Relaxed structures from a DFT study of these cases:
- a large monolayer island on the Al-ended (100) surface of RuAl (Pm-3m); unreconstructed
- the step along [010] on the Al-ended (100) surface of RuAl (Pm-3m); unreconstructed, one layer high
- the step along [011] on the Al-ended (100) surface of RuAl (Pm-3m); unreconstructed, one layer high

They can include metastable forms, forms that only their symmetry keeps from distorting, and reference structures, such as a clean host or a free molecule. Many lattices were held, and may come from another functional.

A slab (13 Al and 12 Ru atoms), relaxed in PBEsol:
25
Lattice="2.9776 0 0 0 6.6581 0 0 0 28" pbc="T T F"
Al 1.489 0.483 6.167
Ru 0 5.261 6.72
Al 1.489 3.317 7.358
Ru 0 1.356 7.961
Al 1.489 5.986 8.698
Ru 0 3.991 9.357
Al 1.489 1.993 9.994
Ru 0 0.003 10.678
Al 1.489 4.663 11.34
Ru 0 2.664 11.998
Al 1.489 0.669 12.671
Ru 0 5.328 13.335
Al 1.489 3.329 14
Ru 0 1.331 14.665
Al 1.489 5.989 15.329
Ru 0 3.994 16.002
Al 1.489 1.995 16.66
Ru 0 6.655 17.322
Al 1.489 4.665 18.006
Ru 0 2.667 18.643
Al 1.489 0.672 19.302
Ru 0 5.302 20.039
Al 1.489 3.341 20.642
Ru 0 1.397 21.28
Al 1.489 6.175 21.833

A slab (4 Al and 3 Ru atoms), relaxed in PBEsol:
7
Lattice="2.9776 0 0 0 2.9776 0 0 0 20.9" pbc="T T F"
Al 1.489 1.489 6.171
Ru 0 0 7.42
Al 1.489 1.489 8.979
Ru 0 0 10.45
Al 1.489 1.489 11.921
Ru 0 0 13.48
Al 1.489 1.489 14.729

A slab (5 Al and 4 Ru atoms), relaxed in PBEsol:
9
Lattice="2.9776 0 0 0 2.9776 0 0 0 23.9" pbc="T T F"
Al 1.489 1.489 6.186
Ru 0 0 7.433
Al 1.489 1.489 8.988
Ru 0 0 10.463
Al 1.489 1.489 11.95
Ru 0 0 13.437
Al 1.489 1.489 14.912
Ru 0 0 16.467
Al 1.489 1.489 17.714

A slab (6 Al and 5 Ru atoms), relaxed in PBEsol:
11
Lattice="2.9776 0 0 0 2.9776 0 0 0 26.9" pbc="T T F"
Al 1.489 1.489 6.192
Ru 0 0 7.439
Al 1.489 1.489 8.996
Ru 0 0 10.478
Al 1.489 1.489 11.959
Ru 0 0 13.45
Al 1.489 1.489 14.941
Ru 0 0 16.422
Al 1.489 1.489 17.904
Ru 0 0 19.461
Al 1.489 1.489 20.708

A slab (7 Al and 6 Ru atoms), relaxed in PBEsol:
13
Lattice="2.9776 0 0 0 2.9776 0 0 0 29.9" pbc="T T F"
Al 1.489 1.489 6.203
Ru 0 0 7.451
Al 1.489 1.489 9.009
Ru 0 0 10.487
Al 1.489 1.489 11.97
Ru 0 0 13.465
Al 1.489 1.489 14.95
Ru 0 0 16.435
Al 1.489 1.489 17.93
Ru 0 0 19.413
Al 1.489 1.489 20.891
Ru 0 0 22.449
Al 1.489 1.489 23.697

A slab (8 Al and 7 Ru atoms), relaxed in PBEsol:
15
Lattice="2.9776 0 0 0 2.9776 0 0 0 32.8" pbc="T T F"
Al 1.489 1.489 6.169
Ru 0 0 7.417
Al 1.489 1.489 8.974
Ru 0 0 10.45
Al 1.489 1.489 11.933
Ru 0 0 13.423
Al 1.489 1.489 14.911
Ru 0 0 16.4
Al 1.489 1.489 17.889
Ru 0 0 19.377
Al 1.489 1.489 20.867
Ru 0 0 22.35
Al 1.489 1.489 23.826
Ru 0 0 25.383
Al 1.489 1.489 26.631

A slab (9 Al and 8 Ru atoms), relaxed in PBEsol:
17
Lattice="2.9776 0 0 0 2.9776 0 0 0 35.8" pbc="T T F"
Al 1.489 1.489 6.178
Ru 0 0 7.425
Al 1.489 1.489 8.983
Ru 0 0 10.461
Al 1.489 1.489 11.944
Ru 0 0 13.434
Al 1.489 1.489 14.923
Ru 0 0 16.408
Al 1.489 1.489 17.9
Ru 0 0 19.392
Al 1.489 1.489 20.877
Ru 0 0 22.366
Al 1.489 1.489 23.856
Ru 0 0 25.339
Al 1.489 1.489 26.817
Ru 0 0 28.375
Al 1.489 1.489 29.622

A slab (10 Al and 9 Ru atoms), relaxed in PBEsol:
19
Lattice="2.9776 0 0 0 2.9776 0 0 0 38.8" pbc="T T F"
Al 1.489 1.489 6.187
Ru 0 0 7.435
Al 1.489 1.489 8.993
Ru 0 0 10.471
Al 1.489 1.489 11.955
Ru 0 0 13.447
Al 1.489 1.489 14.934
Ru 0 0 16.42
Al 1.489 1.489 17.912
Ru 0 0 19.4
Al 1.489 1.489 20.888
Ru 0 0 22.38
Al 1.489 1.489 23.866
Ru 0 0 25.353
Al 1.489 1.489 26.845
Ru 0 0 28.329
Al 1.489 1.489 29.807
Ru 0 0 31.365
Al 1.489 1.489 32.613

A slab (9 Al and 8 Ru atoms), relaxed in PBEsol:
17
Lattice="2.9776 0 0 0 6.6581 0 0 0 22.7" pbc="T T F"
Al 1.489 5.793 6.173
Ru 0 3.916 6.738
Al 1.489 1.973 7.374
Ru 0 0.009 7.97
Al 1.489 4.642 8.716
Ru 0 2.645 9.372
Al 1.489 0.653 10.002
Ru 0 5.329 10.695
Al 1.489 3.329 11.35
Ru 0 1.33 12.005
Al 1.489 6.006 12.698
Ru 0 4.014 13.328
Al 1.489 2.016 13.984
Ru 0 6.65 14.73
Al 1.489 4.686 15.326
Ru 0 2.742 15.962
Al 1.489 0.865 16.527

A slab (14 Al and 11 Ru atoms), relaxed in PBEsol:
25
Lattice="2.9776 0 0 0 6.6581 0 0 0 29.3" pbc="T T F"
Al 1.489 5.923 6.098
Al 1.489 1.929 7.507
Ru 0 6.624 7.895
Al 1.489 4.666 8.708
Ru 0 2.689 9.301
Al 1.489 0.66 9.992
Ru 0 5.342 10.655
Al 1.489 3.344 11.322
Ru 0 1.34 11.99
Al 1.489 6 12.649
Ru 0 3.998 13.324
Al 1.489 1.998 13.981
Ru 0 0 14.65
Al 1.489 4.66 15.319
Ru 0 2.66 15.976
Al 1.489 0.658 16.651
Ru 0 5.318 17.31
Al 1.489 3.314 17.978
Ru 0 1.316 18.645
Al 1.489 5.999 19.308
Ru 0 3.969 19.999
Al 1.489 1.992 20.592
Ru 0 0.034 21.405
Al 1.489 4.729 21.793
Al 1.489 0.735 23.202

A slab (10 Al and 7 Ru atoms), relaxed in PBEsol:
17
Lattice="2.9776 0 0 0 6.6581 0 0 0 24" pbc="T T F"
Al 1.489 4.522 6.132
Al 1.489 0.567 7.521
Ru 0 5.263 7.918
Al 1.489 3.305 8.731
Ru 0 1.326 9.317
Al 1.489 5.962 10.013
Ru 0 3.985 10.671
Al 1.489 1.991 11.337
Ru 0 0 12
Al 1.489 4.667 12.663
Ru 0 2.673 13.329
Al 1.489 0.696 13.987
Ru 0 5.332 14.683
Al 1.489 3.353 15.269
Ru 0 1.395 16.082
Al 1.489 6.091 16.479
Al 1.489 2.136 17.868

A slab (19 Al and 17 Ru atoms), relaxed in PBEsol:
36
Lattice="2.9776 0 0 0 9.416 0 0 0 28.9" pbc="T T F"
Al 1.489 7.354 6.133
Ru 0 5.591 6.966
Al 1.489 0.861 7.104
Ru 0 8.452 7.801
Al 1.489 3.78 7.895
Ru 0 1.916 8.743
Al 1.489 6.575 8.841
Al 1.489 9.415 9.736
Ru 0 4.707 9.78
Al 1.489 2.822 10.679
Ru 0 7.548 10.695
Ru 0 0.941 11.618
Al 1.489 5.665 11.633
Ru 0 3.772 12.569
Al 1.489 8.485 12.567
Al 1.489 1.88 13.495
Ru 0 6.597 13.519
Ru 0 0 14.45
Al 1.489 4.708 14.45
Ru 0 2.819 15.381
Al 1.489 7.536 15.405
Al 1.489 0.931 16.333
Ru 0 5.644 16.331
Al 1.489 3.751 17.267
Ru 0 8.475 17.282
Ru 0 1.868 18.205
Al 1.489 6.594 18.221
Ru 0 4.709 19.12
Al 1.489 0.001 19.164
Al 1.489 2.841 20.059
Ru 0 7.5 20.157
Al 1.489 5.636 21.005
Ru 0 0.964 21.099
Al 1.489 8.555 21.796
Ru 0 3.825 21.934
Al 1.489 2.062 22.767

A slab (14 Al and 12 Ru atoms), relaxed in PBEsol:
26
Lattice="2.9776 0 0 0 9.416 0 0 0 24.2" pbc="T T F"
Al 1.489 4.987 6.142
Ru 0 3.222 6.979
Al 1.489 7.908 7.113
Ru 0 6.085 7.814
Al 1.489 1.401 7.884
Al 1.489 4.208 8.849
Ru 0 8.961 8.756
Al 1.489 7.05 9.746
Ru 0 2.334 9.77
Al 1.489 0.462 10.695
Ru 0 5.182 10.698
Al 1.489 3.293 11.626
Ru 0 8 11.626
Ru 0 1.416 12.574
Al 1.489 6.123 12.574
Ru 0 4.234 13.502
Al 1.489 8.954 13.505
Ru 0 7.082 14.43
Al 1.489 2.366 14.454
Ru 0 0.455 15.444
Al 1.489 5.208 15.351
Al 1.489 8.015 16.316
Ru 0 3.331 16.386
Al 1.489 1.508 17.087
Ru 0 6.193 17.221
Al 1.489 4.429 18.058

A slab (20 Al and 16 Ru atoms), relaxed in PBEsol:
36
Lattice="2.9776 0 0 0 9.416 0 0 0 29.9" pbc="T T F"
Al 1.489 6.006 6.128
Al 1.489 8.863 7.123
Ru 0 7 7.796
Al 1.489 2.316 8.067
Ru 0 0.476 8.77
Al 1.489 5.19 8.893
Ru 0 3.321 9.743
Al 1.489 7.99 9.779
Al 1.489 1.409 10.721
Ru 0 6.13 10.72
Al 1.489 4.247 11.655
Ru 0 8.944 11.653
Ru 0 2.357 12.602
Al 1.489 7.069 12.598
Al 1.489 0.471 13.523
Ru 0 5.18 13.545
Al 1.489 3.295 14.476
Ru 0 8.009 14.489
Ru 0 1.407 15.411
Al 1.489 6.121 15.424
Ru 0 4.236 16.355
Al 1.489 8.945 16.377
Al 1.489 2.347 17.302
Ru 0 7.059 17.298
Ru 0 0.472 18.247
Al 1.489 5.169 18.245
Ru 0 3.286 19.18
Al 1.489 8.007 19.179
Al 1.489 1.426 20.121
Ru 0 6.095 20.157
Al 1.489 4.226 21.007
Ru 0 8.94 21.13
Al 1.489 7.1 21.833
Ru 0 2.416 22.104
Al 1.489 0.553 22.777
Al 1.489 3.41 23.772

A slab (15 Al and 11 Ru atoms), relaxed in PBEsol:
26
Lattice="2.9776 0 0 0 9.416 0 0 0 25.2" pbc="T T F"
Al 1.489 3.609 6.14
Al 1.489 6.479 7.129
Ru 0 4.616 7.805
Al 1.489 9.359 8.083
Ru 0 7.513 8.777
Al 1.489 2.813 8.905
Ru 0 0.945 9.763
Al 1.489 5.614 9.787
Ru 0 3.756 10.723
Al 1.489 8.453 10.734
Ru 0 6.581 11.647
Al 1.489 1.886 11.678
Ru 0 0 12.6
Al 1.489 4.708 12.6
Al 1.489 7.53 13.522
Ru 0 2.835 13.553
Al 1.489 0.963 14.466
Ru 0 5.66 14.477
Al 1.489 3.802 15.413
Ru 0 8.471 15.437
Al 1.489 6.603 16.295
Ru 0 1.903 16.423
Al 1.489 0.057 17.117
Ru 0 4.8 17.395
Al 1.489 2.937 18.071
Al 1.489 5.807 19.06
